Relaxed point defects in Te2MoSGa (R3m)

Each is one defect in a periodic cell, named by the atoms that it adds and removes. Nearby atoms may have rearranged, and its site needn't be the most stable one. Unless it was free, the lattice is the bulk crystal's, which may come from another functional.

One Ga vacancy (Ga17Mo18S18Te36, charge -1), loosely relaxed in r2SCAN+rVV10:
89
Lattice="-5.3335 -9.238 0 5.3335 -9.238 0 1.7778 1.0264 22.0811" pbc="T T T"
Te 0.001 -18.462 0.001
Te -1.77 -15.378 0.004
Te 1.772 -15.379 0.005
Te -1.784 -9.226 0.003
Te 1.784 -9.227 0.003
Te 0.001 -6.152 0.006
Mo -0.001 -14.354 1.803
Mo -1.776 -11.281 1.782
Mo 1.771 -11.282 1.782
Mo -3.56 -8.195 1.793
Mo -0.002 -8.203 1.79
Mo 3.556 -8.195 1.793
Mo -1.779 -5.124 1.795
Mo 1.777 -5.123 1.795
Mo -0.003 -2.044 1.771
Te 1.779 -15.392 3.589
Te -0.001 -12.304 3.581
Te 3.557 -12.308 3.571
Te -1.78 -9.235 3.577
Te 1.779 -9.236 3.577
Te 5.333 -9.24 3.575
Te 0.001 -6.157 3.585
Te 3.556 -6.153 3.589
Te 1.776 -3.069 3.571
Te 0.005 -14.367 7.148
Te -1.774 -11.288 7.146
Te 1.782 -11.288 7.141
Te -3.551 -8.206 7.145
Te 0.004 -8.208 7.141
Te 3.56 -8.207 7.141
Te -1.776 -5.128 7.147
Te 1.783 -5.128 7.146
Te 0.005 -2.052 7.145
Mo 1.783 -15.399 8.943
Mo 0.01 -12.317 8.939
Mo 3.556 -12.318 8.939
Mo -1.771 -9.241 8.936
Mo 1.783 -9.245 8.93
Mo 5.336 -9.242 8.936
Mo 0.004 -6.164 8.937
Mo 3.562 -6.164 8.938
Mo 1.783 -3.082 8.94
Te 0.003 -14.363 10.734
Te -1.768 -11.287 10.732
Te 1.783 -11.282 10.743
Te -3.553 -8.214 10.727
Te 0.01 -8.215 10.731
Te 3.552 -8.215 10.731
Te -1.771 -5.125 10.735
Te 1.781 -5.133 10.724
Te -0.001 -2.051 10.733
S 1.774 -15.494 13.996
S 1.766 -3.169 13.98
S -1.744 -9.251 14.118
S 5.286 -9.251 14.115
S 0.057 -6.297 14.083
S 3.484 -6.299 14.083
S 0.106 -12.358 14.324
S 3.433 -12.356 14.327
S 1.773 -9.551 14.743
Ga -0.026 -14.526 15.104
Ga -1.838 -11.343 15.113
Ga -1.762 -5.286 15.112
Ga 0.044 -2.103 15.12
Ga -3.563 -8.261 15.183
Ga 1.771 -5.179 15.181
Ga -0.048 -8.247 15.394
Ga 3.596 -8.25 15.397
Ga 1.777 -11.588 15.984
Ga 0.014 -14.361 17.512
Ga -1.833 -11.234 17.518
Ga -1.802 -5.117 17.518
Ga 0.043 -1.995 17.525
Ga -3.559 -8.177 17.639
Ga 1.774 -5.095 17.637
Ga 0.032 -8.139 17.818
Ga 3.52 -8.139 17.821
S 0.278 -12.092 17.972
S 3.267 -12.086 17.984
S 1.772 -15.329 18.694
S -1.811 -9.238 18.736
S 5.363 -9.237 18.743
S 1.775 -3.035 18.691
S 1.775 -9.091 18.845
S -0.056 -5.983 18.759
S 3.603 -5.983 18.76
Te -1.768 -11.297 22.071
Te 1.776 -11.297 22.063
Te 5.321 -11.298 22.072

One Ga vacancy (Ga17Mo18S18Te36, charge -3), relaxed in r2SCAN+rVV10:
89
Lattice="-5.3335 -9.238 0 5.3335 -9.238 0 1.7778 1.0264 22.0811" pbc="T T T"
Mo -0.002 -14.369 1.706
Mo -1.78 -11.289 1.706
Mo 1.777 -11.289 1.704
Mo -3.557 -8.209 1.719
Mo -0.001 -8.214 1.702
Mo 3.553 -8.209 1.72
Mo -1.784 -5.129 1.7
Mo 1.779 -5.129 1.701
Mo -0.002 -2.054 1.716
Te 1.778 -15.396 3.498
Te 0.001 -12.321 3.493
Te 3.553 -12.324 3.496
Te -1.773 -9.243 3.498
Te 1.775 -9.244 3.498
Te 5.334 -9.243 3.507
Te 0 -6.162 3.489
Te 3.555 -6.157 3.499
Te 1.781 -3.085 3.498
Te 0 -14.368 7.199
Te -1.778 -11.289 7.198
Te 1.777 -11.289 7.201
Te -3.556 -8.21 7.196
Te 0.001 -8.209 7.198
Te 3.553 -8.21 7.198
Te -1.779 -5.129 7.199
Te 1.777 -5.129 7.198
Te -0.003 -2.052 7.198
Mo 1.78 -15.399 8.988
Mo 0.003 -12.32 8.992
Mo 3.557 -12.32 8.993
Mo -1.775 -9.24 8.988
Mo 1.78 -9.241 8.992
Mo 5.336 -9.24 8.988
Mo 0.002 -6.16 8.988
Mo 3.558 -6.161 8.988
Mo 1.78 -3.08 8.988
Te 0.004 -14.367 10.791
Te -1.775 -11.284 10.79
Te 1.781 -11.286 10.796
Te -3.552 -8.207 10.787
Te 0.003 -8.206 10.79
Te 3.56 -8.205 10.79
Te -1.775 -5.128 10.791
Te 1.782 -5.126 10.788
Te 0.003 -2.047 10.79
S 1.775 -15.4 14.145
S 0.021 -12.32 14.093
S 3.524 -12.316 14.096
S 1.776 -9.238 14.067
S -0.01 -6.163 14.139
S 3.561 -6.163 14.137
S 1.773 -3.069 14.147
S -1.765 -9.251 14.155
S 5.315 -9.249 14.155
Ga -0.007 -14.312 15.214
Ga -1.713 -11.344 15.222
Ga -3.557 -8.224 15.21
Ga 0.072 -8.244 15.216
Ga 3.479 -8.242 15.216
Ga -1.775 -5.074 15.214
Ga 1.777 -5.133 15.209
Ga -0.071 -2.104 15.221
Ga 1.772 -11.272 15.784
Ga -3.558 -8.223 17.63
Ga -0.001 -14.263 17.66
Ga -1.671 -11.359 17.671
Ga 0.105 -8.271 17.669
Ga 3.449 -8.269 17.668
Ga 1.775 -5.132 17.651
Ga -1.784 -5.025 17.66
Ga -0.112 -2.119 17.669
S 1.775 -15.4 18.678
S -1.77 -9.245 18.68
S 5.322 -9.244 18.681
S -0.019 -6.16 18.681
S 3.569 -6.161 18.681
S 1.773 -3.067 18.684
S 0.034 -12.316 18.762
S 3.509 -12.309 18.752
S 1.778 -9.229 18.803
Te 0.001 -14.379 21.991
Te -1.78 -11.291 21.988
Te 1.777 -11.295 21.987
Te -3.557 -8.215 22.006
Te -0.005 -8.212 21.992
Te 3.561 -8.211 21.991
Te -1.781 -5.141 21.99
Te 1.777 -5.137 21.987
Te 0.002 -2.053 21.987

One Ga vacancy (Ga17Mo18S18Te36, charge -2, atomic moments summing to 0.7 μB), loosely relaxed in r2SCAN+rVV10:
89
Lattice="-5.3335 -9.238 0 5.3335 -9.238 0 1.7778 1.0264 22.0811" pbc="T T T"
Mo 0.001 -14.358 1.745
Mo -1.772 -11.285 1.735
Mo 1.775 -11.285 1.735
Mo -3.554 -8.202 1.738
Mo 0.002 -8.209 1.738
Mo 3.557 -8.202 1.738
Mo -1.777 -5.126 1.744
Mo 1.78 -5.125 1.744
Mo 0.001 -2.046 1.731
Te 1.78 -15.396 3.532
Te 0.002 -12.312 3.528
Te 3.559 -12.313 3.525
Te -1.776 -9.239 3.527
Te 1.782 -9.239 3.527
Te 5.336 -9.239 3.524
Te 0.002 -6.162 3.532
Te 3.557 -6.158 3.532
Te 1.78 -3.075 3.525
Te 0.001 -14.372 7.176
Te -1.778 -11.295 7.175
Te 1.778 -11.294 7.171
Te -3.556 -8.212 7.177
Te -0.001 -8.216 7.175
Te 3.556 -8.214 7.174
Te -1.781 -5.134 7.177
Te 1.776 -5.136 7.177
Te -0.002 -2.056 7.176
Mo 1.777 -15.403 8.966
Mo 0.005 -12.324 8.961
Mo 3.551 -12.323 8.962
Mo 1.778 -9.25 8.96
Mo -1.777 -9.248 8.962
Mo 5.333 -9.246 8.962
Mo -0.003 -6.169 8.964
Mo 3.557 -6.168 8.963
Mo 1.778 -3.088 8.964
Te -0.003 -14.368 10.759
Te -1.774 -11.296 10.757
Te 1.777 -11.292 10.766
Te -3.557 -8.217 10.754
Te 0.001 -8.22 10.758
Te 3.55 -8.217 10.757
Te -1.78 -5.13 10.76
Te 1.776 -5.138 10.753
Te -0.007 -2.056 10.757
S 1.771 -15.425 14.075
S -1.763 -9.241 14.132
S 5.314 -9.243 14.127
S 0.016 -6.183 14.093
S 3.53 -6.187 14.09
S 1.776 -3.103 14.065
S 0.073 -12.311 14.314
S 3.47 -12.308 14.322
S 1.776 -9.339 14.317
Ga -0.018 -14.424 15.201
Ga -1.801 -11.316 15.208
Ga -3.56 -8.223 15.197
Ga -1.773 -5.188 15.201
Ga 1.775 -5.139 15.194
Ga 0.021 -2.078 15.206
Ga 0.021 -8.215 15.261
Ga 3.532 -8.219 15.26
Ga 1.771 -11.372 15.987
Ga -0.004 -14.348 17.622
Ga -1.773 -11.305 17.629
Ga -3.558 -8.206 17.638
Ga -1.783 -5.106 17.621
Ga 1.775 -5.121 17.649
Ga -0.012 -2.065 17.628
Ga 0.065 -8.214 17.697
Ga 3.492 -8.212 17.697
S 0.157 -12.222 18.368
S 3.387 -12.214 18.359
S 1.774 -15.39 18.719
S -1.782 -9.233 18.711
S 1.779 -9.206 18.733
S 5.335 -9.233 18.715
S -0.017 -6.107 18.734
S 3.564 -6.109 18.737
S 1.773 -3.072 18.733
Te 0.005 -14.358 22.025
Te 3.557 -14.358 22.024
Te -1.767 -11.296 22.02
Te 1.782 -11.295 22.012
Te -3.552 -8.206 22.021
Te 0.005 -8.209 22.018
Te 3.559 -8.209 22.018
Te 1.782 -5.132 22.031
Te -0.004 -2.058 22.019

One Mo vacancy (Ga18Mo17S18Te36, charge -2, atomic moments summing to 1.8 μB), loosely relaxed in r2SCAN+rVV10:
89
Lattice="-5.3335 -9.238 0 5.3335 -9.238 0 1.7778 1.0264 22.0811" pbc="T T T"
Te 1.773 -15.4 0.077
Te -0.007 -12.325 0.081
Te 3.548 -12.317 0.077
Te -1.784 -9.242 0.076
Te 1.774 -9.243 0.075
Te 5.328 -9.236 0.078
Te -0.007 -6.163 0.08
Te 3.55 -6.162 0.078
Te 1.772 -3.08 0.076
Mo -0.006 -14.375 1.864
Mo -1.786 -11.289 1.866
Mo 1.77 -11.288 1.865
Mo -3.558 -8.205 1.866
Mo -0.004 -8.217 1.86
Mo 3.544 -8.206 1.865
Mo -1.791 -5.125 1.865
Mo 1.775 -5.127 1.865
Mo -0.007 -2.048 1.861
Te 1.772 -15.403 3.67
Te -0.007 -12.327 3.665
Te 3.551 -12.313 3.662
Te -1.782 -9.241 3.667
Te 1.775 -9.241 3.667
Te 5.328 -9.239 3.662
Te -0.007 -6.164 3.65
Te 3.551 -6.165 3.672
Te 1.768 -3.076 3.665
Te 1.763 -11.301 7.119
Te 0.04 -8.155 7.074
Te -1.719 -5.097 7.055
Te 1.742 -5.124 7.057
Te -0.008 -14.468 7.215
Te -1.776 -11.286 7.16
Te 3.491 -8.256 7.172
Te -3.476 -8.236 7.194
Te 0.005 -1.829 7.352
Mo 1.971 -15.365 8.922
Mo 3.489 -12.366 8.922
Mo 0.017 -12.32 8.922
Mo 1.66 -9.271 8.928
Mo -1.607 -9.172 8.92
Mo 3.379 -6.17 8.928
Mo 0.014 -6.113 8.926
Mo 1.803 -3.179 8.921
Te 0.001 -1.819 10.484
Te -0.003 -14.462 10.631
Te -3.478 -8.233 10.64
Te -1.775 -11.282 10.676
Te 1.768 -11.302 10.725
Te 3.476 -8.24 10.695
Te 0.033 -8.154 10.775
Te -1.72 -5.094 10.792
Te 1.738 -5.112 10.792
S 1.784 -15.403 14.052
S 0.008 -12.326 14.063
S 3.568 -12.318 14.069
S -1.769 -9.245 14.065
S 1.787 -9.247 14.064
S 5.343 -9.243 14.07
S 0.008 -6.167 14.086
S 3.564 -6.166 14.053
S 1.782 -3.082 14.069
Ga 0.007 -14.376 15.147
Ga -1.767 -11.3 15.145
Ga 1.783 -11.301 15.148
Ga -3.544 -8.213 15.14
Ga 3.562 -8.214 15.139
Ga -1.78 -5.137 15.145
Ga 1.797 -5.138 15.147
Ga 0.01 -8.227 15.15
Ga 0.01 -2.055 15.152
Ga 0 -14.378 17.58
Ga -1.775 -11.304 17.58
Ga 1.777 -11.305 17.582
Ga -3.553 -8.217 17.578
Ga 0.002 -8.223 17.584
Ga 3.553 -8.217 17.578
Ga -1.781 -5.14 17.58
Ga 1.784 -5.141 17.581
Ga 0.002 -2.062 17.585
S 1.779 -15.405 18.679
S 0 -12.326 18.679
S 3.557 -12.325 18.677
S -1.778 -9.247 18.675
S 1.781 -9.248 18.676
S 5.334 -9.242 18.67
S 0.002 -6.166 18.672
S 3.557 -6.168 18.681
S 1.78 -3.087 18.676

One Mo vacancy (Ga18Mo17S18Te36, charge -4), loosely relaxed in r2SCAN+rVV10:
89
Lattice="-5.3335 -9.238 0 5.3335 -9.238 0 1.7778 1.0264 22.0811" pbc="T T T"
Te 0.006 -18.46 0.047
Te -1.825 -9.218 0.039
Te 1.785 -3.118 0.032
Te 1.778 -15.262 0.124
Te -0.025 -12.254 0.133
Te -1.729 -3.035 0.086
Te 1.762 -9.431 0.342
Mo -0.235 -14.373 1.809
Mo -1.892 -11.248 1.845
Mo -3.572 -8.17 1.827
Mo -0.128 -8.08 1.832
Mo 3.642 -8.061 1.831
Mo 1.78 -5.212 1.832
Mo -1.562 -5.122 1.819
Mo 0.092 -2.039 1.832
Te 1.766 -9.386 3.362
Te 1.774 -15.244 3.507
Te -0.06 -12.259 3.566
Te 3.602 -12.276 3.579
Te -1.837 -9.206 3.635
Te 5.349 -9.22 3.615
Te 1.77 -3.119 3.645
Te 0.034 -6.162 3.716
Te 3.515 -6.149 3.733
Te 0.016 -14.359 7.066
Te -1.768 -11.286 7.058
Te 1.795 -11.285 7.086
Te -3.542 -8.201 7.069
Te 0.018 -8.208 7.077
Te 3.567 -8.213 7.067
Te -1.768 -5.119 7.052
Te 1.793 -5.124 7.101
Te 0.016 -2.048 7.06
Mo 1.803 -15.382 8.877
Mo 0.005 -12.32 8.875
Mo 3.59 -12.328 8.874
Mo -1.761 -9.238 8.871
Mo 1.805 -9.227 8.88
Mo 5.347 -9.24 8.871
Mo 3.591 -6.167 8.876
Mo -0.012 -6.145 8.876
Mo 1.791 -3.058 8.88
Te 0.024 -14.357 10.666
Te -1.76 -11.278 10.672
Te 1.798 -11.285 10.661
Te -3.536 -8.202 10.654
Te 0.018 -8.201 10.662
Te 3.578 -8.205 10.671
Te -1.764 -5.116 10.681
Te 1.797 -5.124 10.652
Te 0.018 -2.04 10.671
S 1.766 -15.412 14.121
S -0.008 -12.329 14.131
S 3.552 -12.335 14.12
S 1.767 -9.256 14.123
S 5.328 -9.256 14.124
S -1.788 -9.248 14.131
S -0.007 -6.176 14.126
S 3.547 -6.169 14.12
S 1.774 -3.091 14.131
Ga -0.014 -14.38 15.23
Ga -1.786 -11.307 15.237
Ga 1.772 -11.31 15.225
Ga -3.572 -8.224 15.224
Ga -0.008 -8.227 15.222
Ga 3.546 -8.22 15.211
Ga -1.791 -5.143 15.219
Ga 1.769 -5.14 15.229
Ga -0.009 -2.069 15.229
Ga 3.555 -8.227 17.637
Ga -0.01 -14.381 17.654
Ga -1.779 -11.333 17.663
Ga 1.773 -11.315 17.659
Ga -3.565 -8.233 17.655
Ga 0.002 -8.233 17.655
Ga -1.783 -5.139 17.651
Ga 1.776 -5.14 17.653
Ga 0.005 -2.074 17.665
S 1.779 -15.417 18.737
S 3.557 -12.334 18.744
S -1.778 -9.261 18.733
S 1.784 -9.256 18.736
S 5.327 -9.256 18.742
S -0.007 -6.181 18.735
S 3.551 -6.189 18.735
S 0.009 -12.337 18.761
S 1.774 -3.1 18.763
Te 1.825 -5.147 22.024
Te 5.273 -5.147 22.006

One Mo vacancy (Ga18Mo17S18Te36, charge -1, atomic moments summing to 0.6 μB), relaxed in r2SCAN+rVV10:
89
Lattice="-5.3335 -9.238 0 5.3335 -9.238 0 1.7778 1.0264 22.0811" pbc="T T T"
Te 1.772 -15.402 0.067
Te -0.006 -12.325 0.068
Te 3.548 -12.321 0.065
Te -1.784 -9.245 0.065
Te 1.77 -9.244 0.066
Te 5.327 -9.24 0.064
Te -0.007 -6.162 0.069
Te 3.55 -6.163 0.066
Te 1.773 -3.084 0.065
Mo -0.007 -2.049 1.848
Mo -0.007 -14.372 1.854
Mo -1.784 -11.291 1.853
Mo 1.77 -11.291 1.853
Mo -3.563 -8.21 1.852
Mo -0.008 -8.213 1.852
Mo 3.547 -8.209 1.852
Mo -1.789 -5.128 1.853
Mo 1.774 -5.128 1.853
Te 3.553 -12.315 3.647
Te -1.787 -9.244 3.649
Te 1.773 -9.243 3.648
Te 5.326 -9.241 3.646
Te -0.005 -6.16 3.638
Te 1.769 -3.078 3.648
Te 1.771 -15.404 3.653
Te -0.006 -12.325 3.652
Te 3.55 -6.165 3.653
Te -0.003 -8.149 7.049
Te -1.73 -5.13 7.051
Te 1.731 -5.127 7.06
Te 0.011 -14.454 7.202
Te -1.757 -11.294 7.153
Te 1.789 -11.291 7.152
Te 3.504 -8.232 7.239
Te -3.515 -8.25 7.267
Te 0.018 -1.877 7.352
Mo 1.951 -15.355 8.93
Mo 3.531 -12.417 8.925
Mo 0.016 -12.335 8.926
Mo -1.592 -9.226 8.929
Mo 1.605 -9.215 8.928
Mo -0.006 -6.135 8.929
Mo 3.401 -6.122 8.929
Mo 1.837 -3.176 8.926
Te 0.017 -1.877 10.506
Te -3.512 -8.245 10.592
Te 3.505 -8.234 10.612
Te 0.01 -14.451 10.654
Te -1.758 -11.297 10.699
Te 1.787 -11.294 10.698
Te -0.002 -8.146 10.808
Te -1.728 -5.122 10.804
Te 1.726 -5.122 10.796
S 1.788 -15.397 14.068
S 0.009 -12.317 14.07
S 3.569 -12.314 14.071
S -1.767 -9.237 14.075
S 1.788 -9.236 14.075
S 5.341 -9.236 14.071
S 0.011 -6.16 14.092
S 3.564 -6.159 14.069
S 1.784 -3.076 14.071
Ga 0.01 -14.371 15.149
Ga -3.546 -8.212 15.149
Ga -1.768 -11.291 15.151
Ga 1.789 -11.291 15.151
Ga 0.011 -8.217 15.163
Ga 3.567 -8.21 15.154
Ga -1.772 -5.13 15.154
Ga 1.793 -5.129 15.157
Ga 0.011 -2.049 15.155
Ga 0 -14.376 17.585
Ga -1.778 -11.297 17.586
Ga 1.778 -11.298 17.587
Ga -3.556 -8.216 17.586
Ga 0 -8.219 17.595
Ga 3.556 -8.216 17.589
Ga -1.78 -5.136 17.588
Ga 1.78 -5.136 17.591
Ga 0 -2.057 17.59
S 1.777 -15.4 18.678
S 0 -12.322 18.677
S 3.556 -12.32 18.68
S -1.78 -9.243 18.68
S 1.78 -9.244 18.681
S 5.334 -9.24 18.679
S -0.001 -6.161 18.677
S 3.557 -6.162 18.68
S 1.778 -3.081 18.681

One Mo vacancy (Ga18Mo17S18Te36, charge -3, atomic moments summing to 0.9 μB), loosely relaxed in r2SCAN+rVV10:
89
Lattice="-5.3335 -9.238 0 5.3335 -9.238 0 1.7778 1.0264 22.0811" pbc="T T T"
Te 1.773 -15.4 0.091
Te -0.006 -12.323 0.094
Te 3.546 -12.32 0.084
Te -1.788 -9.245 0.084
Te 1.773 -9.247 0.082
Te 5.327 -9.233 0.091
Te -0.006 -6.165 0.097
Te 3.548 -6.162 0.091
Te 1.773 -3.085 0.086
Mo -0.005 -14.372 1.874
Mo -1.785 -11.29 1.876
Mo 1.772 -11.289 1.876
Mo -3.554 -8.203 1.878
Mo -0.004 -8.226 1.87
Mo 3.538 -8.203 1.875
Mo -1.791 -5.122 1.879
Mo 1.779 -5.126 1.88
Mo -0.007 -2.051 1.868
Te 1.774 -15.401 3.685
Te -0.004 -12.324 3.679
Te 3.553 -12.309 3.674
Te -1.78 -9.243 3.684
Te 1.776 -9.24 3.684
Te 5.328 -9.239 3.671
Te -0.004 -6.168 3.662
Te 3.555 -6.164 3.687
Te 1.769 -3.072 3.676
Te -1.723 -5.111 7.016
Te 1.732 -5.121 7.018
Te 0.011 -8.13 7.074
Te -0.01 -14.46 7.238
Te -1.762 -11.276 7.158
Te 1.775 -11.267 7.153
Te -3.517 -8.23 7.207
Te 3.525 -8.223 7.206
Te 0.014 -1.865 7.424
Mo 1.999 -15.35 8.922
Mo 3.487 -12.458 8.925
Mo 0.018 -12.303 8.925
Mo -1.632 -9.175 8.924
Mo 1.656 -9.186 8.934
Mo 0.01 -6.069 8.93
Mo 3.331 -6.124 8.935
Mo 1.854 -3.241 8.926
Te 0.012 -1.858 10.433
Te -0.001 -14.454 10.615
Te -3.518 -8.223 10.629
Te -1.76 -11.272 10.689
Te 1.778 -11.269 10.702
Te 3.507 -8.21 10.684
Te 0.004 -8.127 10.783
Te -1.727 -5.108 10.834
Te 1.726 -5.104 10.842
S 1.779 -15.413 14.032
S 0.007 -12.329 14.043
S 1.792 -9.25 14.048
S 3.566 -6.175 14.031
S 3.569 -12.324 14.06
S 5.344 -9.253 14.062
S -1.77 -9.25 14.051
S 0.006 -6.175 14.084
S 1.782 -3.086 14.058
Ga 0.005 -14.373 15.138
Ga -1.766 -11.31 15.132
Ga 1.78 -11.31 15.134
Ga -3.544 -8.215 15.129
Ga 0.012 -8.237 15.138
Ga 3.563 -8.215 15.127
Ga -1.792 -5.144 15.136
Ga 1.805 -5.142 15.136
Ga 0.009 -2.063 15.145
Ga -0.001 -14.375 17.564
Ga -1.772 -11.314 17.563
Ga 1.778 -11.318 17.565
Ga -3.552 -8.215 17.565
Ga 0.004 -8.229 17.571
Ga 3.553 -8.216 17.565
Ga -1.785 -5.144 17.568
Ga 1.79 -5.144 17.567
Ga 0.003 -2.066 17.574
S 1.778 -15.409 18.673
S 0.002 -12.327 18.672
S 3.559 -12.33 18.666
S -1.778 -9.252 18.66
S 1.785 -9.255 18.662
S 5.336 -9.245 18.656
S 0.004 -6.173 18.659
S 3.559 -6.174 18.677
S 1.783 -3.091 18.663

One Mo vacancy (Ga18Mo17S18Te36, charge +1, atomic moments summing to 0.9 μB), loosely relaxed in r2SCAN+rVV10:
89
Lattice="-5.3335 -9.238 0 5.3335 -9.238 0 1.7778 1.0264 22.0811" pbc="T T T"
Te 1.769 -15.406 0.059
Te -0.008 -12.326 0.061
Te 3.546 -12.323 0.057
Te -1.785 -9.247 0.06
Te 1.77 -9.247 0.06
Te 5.325 -9.244 0.057
Te -0.007 -6.165 0.06
Te 3.55 -6.168 0.059
Te 1.774 -3.086 0.057
Mo -0.008 -14.373 1.849
Mo -1.784 -11.293 1.85
Mo 1.768 -11.293 1.849
Mo -3.566 -8.215 1.848
Mo -0.009 -8.217 1.846
Mo 3.548 -8.216 1.849
Mo -1.793 -5.129 1.845
Mo 1.776 -5.129 1.845
Mo -0.008 -2.051 1.842
Te 1.769 -15.408 3.639
Te -0.006 -12.327 3.641
Te 3.553 -12.317 3.635
Te -1.787 -9.245 3.641
Te 1.772 -9.247 3.64
Te 5.327 -9.249 3.642
Te -0.006 -6.163 3.616
Te 3.552 -6.17 3.638
Te 1.769 -3.08 3.636
Te 0.002 -8.132 7.033
Te -1.723 -5.141 6.964
Te 1.731 -5.139 6.966
Te -1.76 -11.284 7.128
Te 1.779 -11.284 7.135
Te 0.01 -14.428 7.159
Te -3.574 -8.228 7.328
Te 3.574 -8.213 7.319
Te 0.01 -2.005 7.406
Mo 1.97 -15.253 8.911
Mo 3.454 -12.538 8.912
Mo 0.005 -12.343 8.909
Mo -1.597 -9.218 8.913
Mo 1.61 -9.205 8.914
Mo 0.005 -6.094 8.915
Mo 3.381 -6.004 8.913
Mo 1.906 -3.3 8.91
Te 0.012 -1.999 10.398
Te -3.573 -8.229 10.48
Te 3.581 -8.216 10.492
Te 0.012 -14.425 10.66
Te -1.757 -11.288 10.689
Te 1.777 -11.285 10.685
Te 0.006 -8.128 10.789
Te -1.723 -5.136 10.857
Te 1.735 -5.135 10.855
S 1.789 -15.392 14.082
S 0.01 -12.312 14.079
S 3.569 -12.309 14.085
S -1.767 -9.231 14.079
S 1.786 -9.23 14.081
S 5.343 -9.234 14.078
S 0.01 -6.153 14.117
S 3.563 -6.154 14.083
S 1.784 -3.072 14.086
Ga 0.011 -14.366 15.169
Ga -1.766 -11.285 15.171
Ga 1.788 -11.285 15.171
Ga -3.547 -8.209 15.172
Ga 0.01 -8.216 15.187
Ga 3.568 -8.209 15.173
Ga -1.774 -5.123 15.186
Ga 1.795 -5.123 15.187
Ga 0.011 -2.044 15.181
Ga 0 -14.372 17.606
Ga -1.778 -11.291 17.609
Ga 1.778 -11.291 17.609
Ga -3.554 -8.213 17.609
Ga 0 -8.216 17.621
Ga 3.555 -8.212 17.61
Ga -1.78 -5.131 17.62
Ga 1.781 -5.131 17.621
Ga 0 -2.054 17.617
S 1.775 -15.398 18.694
S 0 -12.318 18.689
S 3.554 -12.314 18.698
S -1.781 -9.239 18.697
S 1.781 -9.239 18.698
S 5.334 -9.235 18.693
S 0 -6.158 18.697
S 3.559 -6.159 18.696
S 1.78 -3.076 18.699

One Mo vacancy (Ga18Mo17S18Te36, charge -5, atomic moments summing to 0.4 μB), relaxed in r2SCAN+rVV10:
89
Lattice="-5.3335 -9.238 0 5.3335 -9.238 0 1.7778 1.0264 22.0811" pbc="T T T"
Te 1.781 -15.267 0.137
Te -1.807 -9.212 0.061
Te 5.324 -9.235 0.086
Te -1.699 -3.04 0.094
Te -0.036 -12.253 0.15
Te 1.766 -9.436 0.29
Mo -0.214 -14.381 1.834
Mo -1.923 -11.28 1.844
Mo -3.567 -8.167 1.837
Mo -0.066 -8.081 1.834
Mo 3.583 -8.047 1.834
Mo 1.805 -5.175 1.831
Mo -1.564 -5.128 1.829
Mo 0.149 -2.094 1.843
Te 1.768 -9.413 3.4
Te 1.79 -15.259 3.528
Te -0.047 -12.256 3.556
Te 3.629 -12.282 3.587
Te -1.81 -9.204 3.618
Te 5.328 -9.23 3.595
Te 0.059 -6.153 3.71
Te 3.51 -6.146 3.741
Te 1.793 -3.13 3.693
Te 0.012 -14.369 7.098
Te -1.778 -11.288 7.089
Te 1.779 -11.286 7.131
Te -3.552 -8.213 7.098
Te 0.012 -8.214 7.107
Te 3.563 -8.215 7.09
Te -1.77 -5.126 7.089
Te 1.785 -5.127 7.125
Te 0.012 -2.052 7.092
Mo 1.794 -15.406 8.9
Mo -0.034 -12.34 8.902
Mo 3.592 -12.329 8.899
Mo -1.777 -9.246 8.896
Mo 1.811 -9.205 8.907
Mo 5.336 -9.248 8.898
Mo -0.006 -6.157 8.9
Mo 3.574 -6.175 8.898
Mo 1.784 -3.065 8.904
Te 0.008 -14.374 10.682
Te -1.778 -11.283 10.694
Te 1.778 -11.289 10.664
Te -3.551 -8.215 10.674
Te 0.004 -8.21 10.683
Te 3.569 -8.207 10.701
Te -1.773 -5.127 10.687
Te 1.785 -5.13 10.671
Te 0.008 -2.046 10.689
S 1.763 -15.427 14.078
S -0.014 -12.322 14.093
S 3.556 -12.293 14.074
S -1.785 -9.25 14.12
S 1.762 -9.237 14.105
S 5.332 -9.247 14.115
S -0.052 -6.161 14.107
S 3.539 -6.174 14.102
S 1.768 -3.101 14.123
Ga 0.023 -14.361 15.208
Ga -1.784 -11.314 15.203
Ga 1.765 -11.343 15.214
Ga -3.565 -8.211 15.199
Ga -0.005 -8.205 15.201
Ga 3.538 -8.218 15.193
Ga 1.739 -5.164 15.205
Ga -1.86 -5.066 15.229
Ga -0.013 -2.077 15.208
Ga 0.05 -14.36 17.613
Ga -1.774 -11.324 17.63
Ga 1.777 -11.349 17.623
Ga -3.555 -8.213 17.634
Ga 0.01 -8.213 17.639
Ga 3.55 -8.217 17.625
Ga 1.774 -5.159 17.632
Ga -1.776 -5.093 17.626
Ga 0.001 -2.076 17.641
S 1.8 -15.416 18.727
S -0.003 -12.326 18.731
S 3.564 -12.304 18.748
S -1.777 -9.258 18.7
S 1.782 -9.246 18.711
S 5.336 -9.242 18.709
S 0.003 -6.18 18.744
S 3.574 -6.178 18.708
S 1.78 -3.1 18.715
Te 1.841 -5.133 22.032
Te 5.291 -5.125 22.005
Te 3.572 -2.098 22.07
